Relaxed surfaces of KTe6Ni30Ta6Cu6 (Cmmm)

Miller indices refer to the conventional cell with roughly a = 5.2 Å, b = 15.5 Å, c = 18.5 Å. A slab's termination, or an adsorbate's site, needn't be the most stable one. Unless it was free, the lattice is the bulk crystal's, which may come from another functional.

A (001) slab (12 Cu, 2 K, 60 Ni, 12 Ta and 12 Te atoms), relaxed in r2SCAN+rVV10:
98
Lattice="8.1586 0 0 -3.2654 9.7928 0 0 0 34.0784" pbc="T T F"
K 0 0 8.01
Te 2.482 0.841 10.111
Te 7.314 2.501 10.109
Te 4.06 4.089 10.118
Te 0.833 5.704 10.118
Te -2.421 7.292 10.109
Te 2.411 8.952 10.111
Ni 4.079 0 11.845
Ni 6.525 0.817 11.818
Ni 0.808 1.635 11.821
Ni 3.259 2.458 11.846
Ni 5.697 3.269 11.842
Ni 0.001 4.086 11.845
Ni 2.447 4.896 11.846
Ni 4.892 5.707 11.845
Ni -0.804 6.524 11.842
Ni 1.634 7.335 11.846
Ni 4.085 8.158 11.821
Ni -1.632 8.975 11.818
Ta 0 0 13.625
Ni 2.444 0.815 13.6
Ta 4.896 1.63 13.641
Ni 7.341 2.446 13.602
Ta 1.627 3.26 13.643
Ni 4.078 4.08 13.613
Ta -1.633 4.896 13.647
Ni 0.816 5.713 13.613
Ta 3.267 6.533 13.643
Ni -2.447 7.347 13.602
Ta -0.003 8.163 13.641
Ni 2.449 8.978 13.6
Ni 6.529 0.814 15.35
Ni -1.636 8.979 15.35
Ni 4.079 0 15.353
Ni 0.813 1.628 15.351
Ni 3.262 2.446 15.353
Ni 5.71 3.262 15.354
Ni -0.001 4.079 15.355
Ni 2.447 4.896 15.353
Ni 4.895 5.714 15.355
Ni -0.817 6.531 15.354
Ni 1.631 7.347 15.353
Ni 4.08 8.165 15.351
Cu 0 0 17.04
Cu 2.447 0.816 17.039
Cu 4.896 1.632 17.04
Cu -0.816 2.448 17.039
Cu 1.63 3.264 17.039
Cu 4.079 4.081 17.039
Cu -1.633 4.896 17.038
Cu 0.814 5.712 17.039
Cu 3.263 6.529 17.039
Cu -2.449 7.345 17.039
Cu -0.002 8.16 17.04
Cu 2.446 8.977 17.039
Ni 4.079 0 18.725
Ni 6.527 0.818 18.724
Ni 0.816 1.634 18.725
Ni 3.264 2.45 18.726
Ni 5.713 3.268 18.728
Ni -0.003 4.082 18.729
Ni 2.447 4.896 18.726
Ni 4.896 5.711 18.729
Ni -0.82 6.524 18.728
Ni 1.629 7.342 18.726
Ni 4.078 8.158 18.725
Ni -1.634 8.975 18.724
Ta 0 0 20.431
Ta 4.899 1.636 20.435
Ta 1.63 3.266 20.438
Ta 3.264 6.527 20.438
Ta -0.006 8.157 20.435
Ni 2.448 0.816 20.466
Ni -0.815 2.451 20.476
Ni 4.082 4.081 20.478
Ta -1.633 4.896 20.453
Ni 0.812 5.711 20.478
Ni 5.708 7.342 20.476
Ni 2.445 8.977 20.466
Ni 4.079 0 22.232
Ni 6.525 0.811 22.234
Ni 0.829 1.627 22.236
Ni 3.266 2.439 22.233
Ni 2.447 4.896 22.234
Ni 1.627 7.354 22.233
Ni 4.064 8.165 22.236
Ni -1.632 8.982 22.234
Ni 5.718 3.261 22.258
Ni 0.001 4.079 22.26
Ni 4.892 5.714 22.26
Ni -0.824 6.532 22.258
Te 2.466 0.807 23.96
Te -0.788 2.395 23.969
Te 4.044 4.055 23.967
Te 0.849 5.738 23.967
Te 5.681 7.398 23.969
Te 2.428 8.985 23.96
K -1.633 4.896 26.068

A (110) slab (18 Cu, 3 K, 90 Ni, 18 Ta and 18 Te atoms), relaxed in r2SCAN+rVV10 with the first 49 atoms held:
147
Lattice="8.1586 0 0 0 18.5184 0 0 0 29.4343" pbc="T T F"
Cu 8.156 0 12.677
Ni 4.079 1.687 12.678
Ta 8.154 3.397 12.676
Ni 4.072 5.207 12.679
Ni 4.072 13.311 12.679
Ta 8.154 15.121 12.676
Ni 4.079 16.831 12.678
Cu 2.446 0 13.494
Ni 6.524 1.687 13.494
Ni 2.447 3.432 13.494
Ni 6.528 5.207 13.498
Te 2.411 6.928 13.482
Te 2.411 11.591 13.482
Ni 6.528 13.311 13.498
Ni 2.447 15.086 13.494
Ni 6.524 16.831 13.494
Cu 4.893 0 14.31
Ni 0.814 1.687 14.31
Ta 4.893 3.403 14.31
Ni 0.814 5.193 14.31
K 4.893 9.259 14.31
Ni 0.814 13.326 14.31
Ta 4.893 15.116 14.31
Ni 0.814 16.831 14.31
Cu 7.34 0 15.126
Ni 3.263 1.687 15.126
Ni 7.339 3.432 15.125
Ni 3.258 5.207 15.121
Te 7.375 6.928 15.137
Te 7.375 11.591 15.137
Ni 3.258 13.311 15.121
Ni 7.339 15.086 15.125
Ni 3.263 16.831 15.126
Cu 1.63 0 15.942
Ni 5.708 1.687 15.941
Ta 1.633 3.397 15.943
Ni 5.714 5.207 15.94
Ni 5.714 13.311 15.94
Ta 1.633 15.121 15.943
Ni 5.708 16.831 15.941
Cu 4.077 0 16.758
Ni 8.156 1.687 16.758
Ni 4.077 3.437 16.758
Ni 8.156 5.193 16.758
Te 4.077 6.924 16.758
Te 4.077 11.594 16.758
Ni 8.156 13.326 16.758
Ni 4.077 15.081 16.758
Ni 8.156 16.831 16.758
Ni 7.288 3.255 7.138
Ni 7.288 15.264 7.138
Te 5.517 5.137 7.517
Te 5.517 13.381 7.517
Cu 1.719 0 7.746
Ni 5.695 1.585 7.899
Ta 1.51 3.236 7.919
Ta 1.51 15.282 7.919
Ni 5.695 16.933 7.899
Ni 0.031 1.507 8.621
Ni 4.04 3.297 8.554
Ni 8.127 5.042 8.553
Ni 8.127 13.477 8.553
Ni 4.04 15.221 8.554
Ni 0.031 17.012 8.621
Cu 4.028 0 8.658
K 6.454 9.259 9.129
Ni 2.431 5.03 9.288
Ni 2.431 13.488 9.288
Ni 2.43 1.623 9.431
Ta 6.541 3.25 9.441
Ta 6.541 15.269 9.441
Ni 2.43 16.895 9.431
Cu 6.48 0 9.459
Te 0.924 6.862 9.939
Te 0.924 11.656 9.939
Ni 4.906 5.125 10.1
Ni 4.906 13.393 10.1
Cu 0.829 0 10.316
Ni 4.856 1.642 10.293
Ni 0.804 3.36 10.251
Ni 0.804 15.158 10.251
Ni 4.856 16.876 10.293
Ta 3.276 3.41 11.001
Ni 7.363 5.172 11.006
Ni 7.363 13.347 11.006
Ta 3.276 15.109 11.001
Cu 3.241 0 11.107
Ni 7.329 1.639 11.105
Ni 7.329 16.88 11.105
Te 5.666 6.877 11.716
Te 5.666 11.641 11.716
Ni 1.627 5.204 11.806
Ni 1.627 13.315 11.806
Cu 5.695 0 11.916
Ni 1.647 1.698 11.902
Ni 5.71 3.437 11.882
Ni 5.71 15.082 11.882
Ni 1.647 16.821 11.902
Cu 6.538 0 17.521
Ni 2.457 1.674 17.523
Ni 2.457 16.844 17.523
Ta 6.516 3.422 17.59
Ni 2.451 5.18 17.624
Ni 2.451 13.339 17.624
Ta 6.516 15.096 17.59
Cu 0.795 0 18.262
Ni 4.922 1.655 18.296
Ni 4.922 16.863 18.296
Ni 0.818 3.404 18.381
Ni 0.818 15.115 18.381
Ni 4.864 5.177 18.499
Te 0.769 6.835 18.534
Te 0.769 11.684 18.534
Ni 4.864 13.342 18.499
Cu 3.343 0 19.142
Ni 7.391 1.645 19.166
Ta 3.262 3.265 19.248
Ta 3.262 15.253 19.248
Ni 7.391 16.873 19.166
Ni 7.36 5.076 19.382
Ni 7.36 13.443 19.382
K 3.406 9.259 19.608
Cu 5.832 0 19.947
Ni 1.601 1.491 19.905
Ni 5.678 3.286 19.932
Ni 5.678 15.233 19.932
Ni 1.601 17.027 19.905
Ni 1.713 5.096 20.044
Ni 1.713 13.422 20.044
Te 5.612 6.459 20.609
Te 5.612 12.059 20.609
Ni 4.184 1.522 20.758
Ni 4.184 16.996 20.758
Ta 0.176 3.227 20.864
Ta 0.176 15.292 20.864
Cu 8.12 0 20.987
Ni 3.972 4.686 21.113
Ni 3.972 13.832 21.113
Ni 6.519 1.774 21.523
Ni 6.519 16.745 21.523
Cu 2.441 0 21.589
Ni 2.52 2.801 21.691
Ni 2.52 15.717 21.691
Ni 6.445 4.392 21.783
Ni 6.445 14.126 21.783
Te 1.764 4.969 22.562
Te 1.764 13.55 22.562

A (001) slab (6 Cu, 1 K, 30 Ni, 6 Ta and 6 Te atoms), relaxed in r2SCAN+rVV10 with the first 24 atoms held:
49
Lattice="5.1614 0 0 2.5807 7.7396 0 0 0 31.7469" pbc="T T F"
Ta 0 0 13.636
Ni 2.581 0 13.602
Ta 2.581 2.576 13.642
Ni 5.161 2.579 13.607
Ni 2.581 5.161 13.607
Ta 5.161 5.163 13.642
Ni 1.29 1.289 15.352
Ni 3.872 1.289 15.352
Ni 1.29 3.87 15.352
Ni 3.871 3.87 15.352
Ni 3.871 6.451 15.352
Ni 6.452 6.451 15.352
Cu 0 0 17.039
Cu 2.581 0 17.039
Cu 2.581 2.579 17.039
Cu 5.161 2.579 17.039
Cu 2.581 5.16 17.039
Cu 5.161 5.16 17.039
Ni 1.29 1.289 18.727
Ni 3.872 1.289 18.727
Ni 1.29 3.87 18.726
Ni 3.871 3.87 18.726
Ni 3.871 6.451 18.727
Ni 6.452 6.451 18.727
K 0 0 8.055
Te 2.581 0 10.107
Te 5.161 2.632 10.11
Te 2.581 5.107 10.11
Ni 1.286 1.295 11.827
Ni 3.876 1.295 11.827
Ni 3.866 6.445 11.827
Ni 6.456 6.445 11.827
Ni 1.29 3.87 11.85
Ni 3.871 3.87 11.85
Ta 0 0 20.441
Ta 2.581 2.58 20.44
Ta 5.161 5.16 20.44
Ni 2.581 0 20.471
Ni 5.161 2.58 20.47
Ni 2.581 5.16 20.47
Ni 1.29 1.29 22.24
Ni 3.871 1.29 22.24
Ni 1.29 3.87 22.24
Ni 3.871 3.87 22.24
Ni 3.871 6.449 22.24
Ni 6.452 6.449 22.24
Te 2.581 0 23.962
Te 5.161 2.58 23.962
Te 2.581 5.159 23.962

A (150) slab (24 Cu, 4 K, 120 Ni, 24 Ta and 24 Te atoms), relaxed in r2SCAN+rVV10 with the first 82 atoms held:
196
Lattice="15.0468 0 0 0 18.5184 0 0 0 25.7385" pbc="T T F"
Cu 11.947 0 10.878
Ni 4.425 1.687 10.88
Ni 11.947 3.432 10.878
Ni 4.424 5.207 10.873
Te 11.966 6.928 10.91
Te 11.966 11.591 10.91
Ni 4.424 13.311 10.873
Ni 11.947 15.086 10.878
Ni 4.425 16.831 10.88
Cu 6.194 0 11.321
Ni 13.718 1.687 11.321
Ta 6.194 3.403 11.321
Ni 13.718 5.193 11.321
K 6.194 9.259 11.321
Ni 13.718 13.326 11.321
Ta 6.194 15.116 11.321
Ni 13.718 16.831 11.321
Te 0.422 6.928 11.733
Te 0.422 11.591 11.733
Cu 0.441 0 11.764
Ni 7.963 1.687 11.763
Ni 0.441 3.432 11.765
Ni 7.964 5.207 11.769
Ni 7.964 13.311 11.769
Ni 0.441 15.086 11.765
Ni 7.963 16.831 11.763
Cu 9.734 0 12.206
Ni 2.211 1.687 12.208
Ta 9.733 3.397 12.203
Ni 2.206 5.207 12.204
Ni 2.206 13.311 12.204
Ta 9.733 15.121 12.203
Ni 2.211 16.831 12.208
Cu 3.981 0 12.649
Ni 11.504 1.687 12.649
Ni 3.981 3.437 12.649
Ni 11.504 5.193 12.649
Te 3.981 6.924 12.649
Te 3.981 11.594 12.649
Ni 11.504 13.326 12.649
Ni 3.981 15.081 12.649
Ni 11.504 16.831 12.649
Cu 13.275 0 13.092
Ni 5.751 1.687 13.09
Ta 13.276 3.397 13.094
Ni 5.756 5.207 13.094
Ni 5.756 13.311 13.094
Ta 13.276 15.121 13.094
Ni 5.751 16.831 13.09
Cu 7.521 0 13.533
Ni -0.001 1.687 13.535
Ni 7.521 3.432 13.533
Ni 15.045 5.207 13.528
Ni 15.045 13.311 13.528
Ni 7.521 15.086 13.533
Ni -0.001 16.831 13.535
Te 7.54 6.928 13.565
Te 7.54 11.591 13.565
Cu 1.768 0 13.976
Ni 9.291 1.687 13.976
Ta 1.768 3.403 13.976
Ni 9.291 5.193 13.976
K 1.768 9.259 13.976
Ni 9.291 13.326 13.976
Ta 1.768 15.116 13.976
Ni 9.291 16.831 13.976
Cu 11.062 0 14.419
Ni 3.537 1.687 14.418
Ni 11.062 3.432 14.42
Ni 3.538 5.207 14.424
Te 11.043 6.928 14.387
Te 11.043 11.591 14.387
Ni 3.538 13.311 14.424
Ni 11.062 15.086 14.42
Ni 3.537 16.831 14.418
Cu 5.308 0 14.86
Ni 12.832 1.687 14.862
Ta 5.306 3.397 14.858
Ni 12.826 5.207 14.859
Ni 12.826 13.311 14.859
Ta 5.306 15.121 14.858
Ni 12.832 16.831 14.862
Te 5.049 5.169 7.387
Te 5.049 13.349 7.387
Ni 12.962 3.379 7.503
Ni 12.962 15.139 7.503
Te 14.705 5.319 7.594
Te 14.705 13.199 7.594
Cu 7.104 0 7.82
Ni 14.598 1.576 7.907
Ta 7.073 3.266 7.936
Ta 7.073 15.253 7.936
Ni 14.598 16.942 7.907
Ni 8.858 4.865 8.206
Ni 8.858 13.653 8.206
Cu 1.35 0 8.32
Ni 1.237 3.373 8.281
Ni 1.237 15.146 8.281
Ni 8.841 1.651 8.354
Ni 8.841 16.868 8.354
K 10.792 9.259 8.518
Cu 10.63 0 8.574
Ta 10.747 3.33 8.676
Ni 2.992 5.031 8.743
Ni 2.992 13.487 8.743
Ta 10.747 15.189 8.676
Ni 3.048 1.721 8.752
Ni 3.048 16.797 8.752
Cu 4.855 0 9.118
Ni 12.38 1.602 9.109
Ni 12.439 5.177 9.112
Ni 12.439 13.341 9.112
Ni 12.38 16.916 9.109
Ni 4.861 3.359 9.154
Ni 4.861 15.16 9.154
Ni 6.618 5.114 9.477
Ni 6.618 13.404 9.477
Cu 14.157 0 9.584
Ni 6.624 1.633 9.557
Ta 14.176 3.325 9.574
Ta 14.176 15.194 9.574
Ni 6.624 16.886 9.557
Te 8.392 6.847 9.683
Te 8.392 11.671 9.683
Cu 8.429 0 10.049
Ni 0.899 1.645 10.038
Ni 8.43 3.382 10.016
Ni 0.868 5.22 9.967
Ni 0.868 13.299 9.967
Ni 8.43 15.136 10.016
Ni 0.899 16.874 10.038
Cu 2.698 0 10.434
Ni 10.217 1.67 10.433
Ta 2.63 3.402 10.437
Ni 10.21 5.18 10.357
Ni 10.21 13.339 10.357
Ta 2.63 15.117 10.437
Ni 10.217 16.848 10.433
Cu 14.612 0 15.188
Ni 7.059 1.659 15.271
Ni 14.577 3.416 15.287
Ni 7.06 5.18 15.319
Ni 7.06 13.338 15.319
Ni 14.577 15.103 15.287
Ni 7.059 16.859 15.271
Te 14.562 6.901 15.503
Te 14.562 11.618 15.503
Cu 8.826 0 15.717
Ni 1.319 1.653 15.723
Ni 1.319 16.866 15.723
Ta 8.827 3.373 15.755
Ta 8.827 15.146 15.755
Ni 1.244 5.145 15.892
Ni 1.244 13.374 15.892
Ni 10.635 1.632 16.143
Ni 3.075 3.386 16.069
Ni 3.075 15.133 16.069
Ni 10.635 16.886 16.143
Cu 3.121 0 16.203
Ni 10.636 5.198 16.18
Ni 10.636 13.321 16.18
Te 3.116 6.689 16.532
Te 3.116 11.829 16.532
Ni 4.848 1.727 16.596
Ni 4.848 16.792 16.596
Cu 12.377 0 16.711
Ta 12.376 3.257 16.658
Ni 4.86 4.99 16.696
Ni 4.86 13.529 16.696
Ta 12.376 15.262 16.658
Ni 14.209 1.546 16.914
Ni 14.209 16.972 16.914
Cu 6.614 0 16.993
Ni 6.678 3.302 17.032
K 12.075 9.259 17.047
Ni 6.678 15.216 17.032
Ni 14.025 5.035 17.121
Ni 14.025 13.484 17.121
Ni 8.453 1.623 17.41
Ni 8.5 5.099 17.374
Ni 8.5 13.42 17.374
Ni 8.453 16.896 17.41
Ta 0.754 3.275 17.467
Ta 0.754 15.244 17.467
Cu 1.002 0 17.566
Cu 10.225 0 17.846
Ni 2.645 1.846 17.787
Ni 10.183 3.337 17.846
Ni 10.183 15.182 17.846
Ni 2.645 16.672 17.787
Ni 2.681 4.635 17.939
Ni 2.681 13.883 17.939
Te 11.753 5.264 18.522
Te 11.753 13.254 18.522
Te 6.376 5.131 18.605
Te 6.376 13.388 18.605

A (131) slab (18 Cu, 3 K, 90 Ni, 18 Ta and 18 Te atoms), relaxed in r2SCAN+rVV10 with the first 61 atoms held:
147
Lattice="10.9473 0 0 3.6503 18.8745 0 0 0 26.8874" pbc="T T F"
Te 1.846 8.898 11.411
Te 5.444 8.908 11.36
Te 9.119 8.906 11.386
Ta 3.647 0.511 11.594
Ta 7.293 0.517 11.593
Ta 10.94 0.512 11.589
Ni 3.645 10.605 11.721
Ni 7.288 10.591 11.717
Ni 10.949 10.591 11.719
Ni 1.82 2.273 11.939
Ni 5.468 2.288 11.936
Ni 9.119 2.286 11.947
Ni 5.47 12.332 12.062
Ni 9.119 12.328 12.06
Ni 12.767 12.333 12.061
Ni 3.645 14.045 12.399
Ni 7.295 14.044 12.4
Ni 10.942 14.044 12.397
K 7.293 6.263 12.725
Cu 5.47 15.7 12.725
Cu 9.119 15.7 12.725
Cu 12.767 15.7 12.725
Ni 10.942 17.356 13.05
Ni 3.645 17.355 13.051
Ni 7.295 17.355 13.052
Ni 1.82 0.192 13.389
Ni 5.468 0.198 13.389
Ni 9.117 0.193 13.388
Ni 5.468 10.239 13.503
Ni 9.119 10.237 13.514
Ni 12.767 10.252 13.511
Ni 3.638 1.934 13.731
Ni 7.298 1.934 13.733
Ni 10.942 1.92 13.729
Ta 3.647 12.013 13.861
Ta 7.293 12.008 13.857
Ta 10.94 12.014 13.856
Te 1.793 3.627 14.039
Te 5.468 3.619 14.064
Te 9.143 3.617 14.089
Ni 5.47 13.691 14.189
Ni 9.117 13.691 14.188
Ni 12.767 13.692 14.189
Cu 3.645 15.347 14.515
Cu 7.293 15.347 14.515
Cu 10.942 15.347 14.514
Ni 5.47 17.003 14.842
Ni 9.117 17.003 14.841
Ni 12.767 17.002 14.841
Te 1.793 8.202 14.94
Te 5.468 8.201 14.966
Te 9.143 8.192 14.991
Ta 3.647 18.68 15.174
Ta 7.293 18.686 15.173
Ta 10.94 18.681 15.169
Ni 3.638 9.886 15.297
Ni 7.298 9.885 15.299
Ni 10.942 9.9 15.301
Ni 1.818 1.582 15.516
Ni 5.469 1.58 15.527
Ni 9.117 1.567 15.519
Te 5.465 12.02 6.476
Te 9.029 10.121 7.476
Te 12.861 10.103 7.496
Ni 3.724 11.551 8.106
Ni 7.211 11.554 8.102
Ni 10.947 11.439 8.155
Te 1.811 2.749 8.459
Ni 9.128 13.063 8.578
Ni 12.761 13.066 8.579
Ni 5.468 13.245 8.568
K 10.954 7.256 8.782
Ni 10.94 14.726 8.921
Ni 3.596 14.783 8.916
Ni 7.346 14.774 8.917
Cu 5.475 16.388 9.231
Cu 9.152 16.399 9.233
Cu 12.728 16.399 9.231
Ni 3.616 18.01 9.571
Ni 7.327 18.03 9.574
Ni 10.94 18.051 9.577
Ni 1.808 0.751 9.855
Ni 5.485 0.85 9.899
Ni 9.116 0.829 9.902
Ni 9.065 10.922 9.873
Ni 12.819 10.918 9.884
Ni 5.469 11.013 9.905
Ni 3.597 2.46 10.082
Ni 7.315 2.508 10.126
Ni 10.97 2.478 10.088
Te 5.417 4.018 10.079
Te 9.174 4.087 10.149
Ta 10.944 12.707 10.256
Ta 3.655 12.758 10.26
Ta 7.283 12.752 10.262
Ni 9.132 14.408 10.639
Ni 12.752 14.412 10.638
Ni 5.471 14.436 10.666
Cu 3.635 16.053 10.945
Cu 7.306 16.057 10.942
Cu 10.941 16.054 10.947
Ni 5.47 17.674 11.294
Ni 9.126 17.688 11.288
Ni 12.76 17.683 11.288
Ni 9.116 11.633 15.613
Ni 5.46 11.663 15.629
Ni 12.777 11.663 15.631
Ni 3.644 13.38 15.982
Ni 7.315 13.353 15.966
Ni 10.919 13.353 15.967
Cu 5.493 14.985 16.153
Cu 12.742 14.982 16.157
Cu 9.118 15.005 16.313
K 3.662 5.422 16.572
Ni 3.643 16.544 16.586
Ni 7.295 16.597 16.619
Ni 10.939 16.599 16.62
Ni 9.114 18.279 16.901
Ni 5.432 9.716 17.031
Ni 12.803 9.721 17.024
Ni 9.116 9.752 17.048
Ni 5.435 18.228 16.964
Ni 12.801 18.231 16.96
Ni 10.94 1.039 17.368
Ta 7.225 11.382 17.391
Ta 10.997 11.382 17.39
Ta 3.655 11.453 17.428
Ni 3.6 0.977 17.465
Ni 7.33 0.966 17.461
Ni 9.116 12.972 17.619
Ni 5.504 13.136 17.626
Ni 12.732 13.125 17.627
Te 9.102 2.674 17.844
Te 1.811 2.667 17.909
Te 5.475 2.469 18.073
Cu 7.409 14.592 18.246
Cu 10.828 14.59 18.242
Ni 5.43 16.003 18.219
Ni 12.804 16.007 18.22
Cu 3.641 14.424 18.435
Ni 9.119 16.382 18.37
Ta 3.646 17.608 18.751
Ta 7.066 17.667 18.77
Ta 11.166 17.669 18.772
Ni 5.466 0.151 19.111
Ni 1.694 0.476 19.124
Ni 9.237 0.49 19.104

A (130) slab (18 Cu, 3 K, 90 Ni, 18 Ta and 18 Te atoms), relaxed in r2SCAN+rVV10 with the first 71 atoms held:
147
Lattice="10.9473 0 0 0 18.5184 0 0 0 26.5128" pbc="T T F"
Cu 3.648 0 11.43
Cu 7.297 0 11.429
Cu 10.946 0 11.429
Ni 1.823 1.687 11.429
Ni 5.474 1.687 11.43
Ni 9.12 1.687 11.428
Ta 3.65 3.397 11.432
Ta 7.297 3.403 11.429
Ta 10.944 3.397 11.427
Ni 1.823 5.193 11.429
Ni 5.471 5.207 11.424
Ni 9.123 5.207 11.435
K 7.297 9.259 11.429
Ni 1.823 13.326 11.429
Ni 5.471 13.311 11.424
Ni 9.123 13.311 11.435
Ta 3.65 15.121 11.432
Ta 7.297 15.116 11.429
Ta 10.944 15.121 11.427
Ni 1.823 16.831 11.429
Ni 5.474 16.831 11.43
Ni 9.12 16.831 11.428
Te 1.797 6.928 13.228
Te 1.797 11.591 13.228
Cu 1.823 0 13.254
Cu 5.472 0 13.254
Cu 9.121 0 13.253
Ni 3.648 1.687 13.255
Ni 7.296 1.687 13.252
Ni 10.945 1.687 13.254
Ni 1.824 3.432 13.254
Ni 5.472 3.437 13.254
Ni 9.12 3.432 13.253
Ni 3.642 5.207 13.253
Ni 7.302 5.207 13.255
Ni 10.945 5.193 13.254
Te 5.472 6.924 13.254
Te 9.147 6.928 13.279
Te 5.472 11.594 13.254
Te 9.147 11.591 13.279
Ni 3.642 13.311 13.253
Ni 7.302 13.311 13.255
Ni 10.945 13.326 13.254
Ni 1.824 15.086 13.254
Ni 5.472 15.081 13.254
Ni 9.12 15.086 13.253
Ni 3.648 16.831 13.255
Ni 7.296 16.831 13.252
Ni 10.945 16.831 13.254
Cu 3.647 0 15.078
Cu 7.295 0 15.078
Cu 10.945 0 15.079
Ni 1.823 1.687 15.079
Ni 5.47 1.687 15.078
Ni 9.12 1.687 15.078
Ta 0 3.397 15.081
Ta 3.647 3.403 15.078
Ta 7.293 3.397 15.076
Ni 1.821 5.207 15.073
Ni 5.472 5.207 15.084
Ni 9.12 5.193 15.078
K 3.647 9.259 15.078
Ni 1.821 13.311 15.073
Ni 5.472 13.311 15.084
Ni 9.12 13.326 15.078
Ta 0 15.121 15.081
Ta 3.647 15.116 15.078
Ta 7.293 15.121 15.076
Ni 1.823 16.831 15.079
Ni 5.47 16.831 15.078
Ni 9.12 16.831 15.078
Te 1.811 5.055 7.951
Te 1.811 13.464 7.951
Te 5.421 6.572 9.287
Te 9.184 6.657 9.342
Te 5.421 11.946 9.287
Te 9.184 11.861 9.342
Ni 3.605 5.041 9.584
Ni 0.026 5.068 9.597
Ni 7.322 5.099 9.622
Ni 7.322 13.42 9.622
Ni 0.026 13.451 9.597
Ni 3.605 13.477 9.584
Cu 1.831 0 9.687
Cu 5.489 0 9.687
Cu 9.097 0 9.685
Ni 3.678 1.688 9.701
Ni 7.294 1.696 9.703
Ni 10.92 1.667 9.702
Ni 1.813 3.323 9.666
Ni 5.493 3.417 9.697
Ni 9.118 3.403 9.704
Ni 5.493 15.101 9.697
Ni 9.118 15.116 9.704
Ni 1.813 15.195 9.666
Ni 3.678 16.831 9.701
Ni 7.294 16.822 9.703
Ni 10.92 16.851 9.702
K 0.95 9.259 10.216
Cu 1.791 0 16.693
Cu 5.505 0 16.694
Ni 9.121 3.344 16.843
Ni 9.121 15.174 16.843
Cu 9.121 0 16.943
Ni 3.648 1.58 16.873
Ni 7.309 1.635 16.906
Ni 10.933 1.633 16.906
Ni 1.861 3.287 16.934
Ni 5.434 3.288 16.93
Ni 1.861 15.231 16.934
Ni 5.434 15.23 16.93
Ni 3.648 16.939 16.873
Ni 7.309 16.883 16.906
Ni 10.933 16.885 16.906
Ni 3.645 5.029 16.995
Ni 3.645 13.489 16.995
Ni 0.049 4.969 17.112
Ni 7.247 4.965 17.114
Ni 0.049 13.55 17.112
Ni 7.247 13.554 17.114
Te 1.814 6.725 17.21
Te 5.482 6.729 17.183
Te 1.814 11.794 17.21
Te 5.482 11.789 17.183
Te 9.119 6.544 17.369
Te 9.119 11.974 17.369
Ni 1.855 1.315 18.586
Ni 5.44 1.318 18.586
Ni 1.855 17.203 18.586
Ni 5.44 17.201 18.586
Ni 9.121 1.78 18.663
Ni 9.121 16.738 18.663
Ta 3.645 3 18.816
Ta 0.238 3.075 18.825
Ta 7.059 3.077 18.825
Ni 1.964 4.803 18.831
Ni 5.331 4.806 18.818
Ni 1.964 13.715 18.831
Ni 5.331 13.712 18.818
Ta 0.238 15.443 18.825
Ta 7.059 15.441 18.825
Ta 3.645 15.519 18.816
Ni 9.12 4.488 18.862
Ni 9.12 14.031 18.862
Cu 7.472 0 18.954
Cu 10.769 0 18.959
Cu 3.648 0 19.42
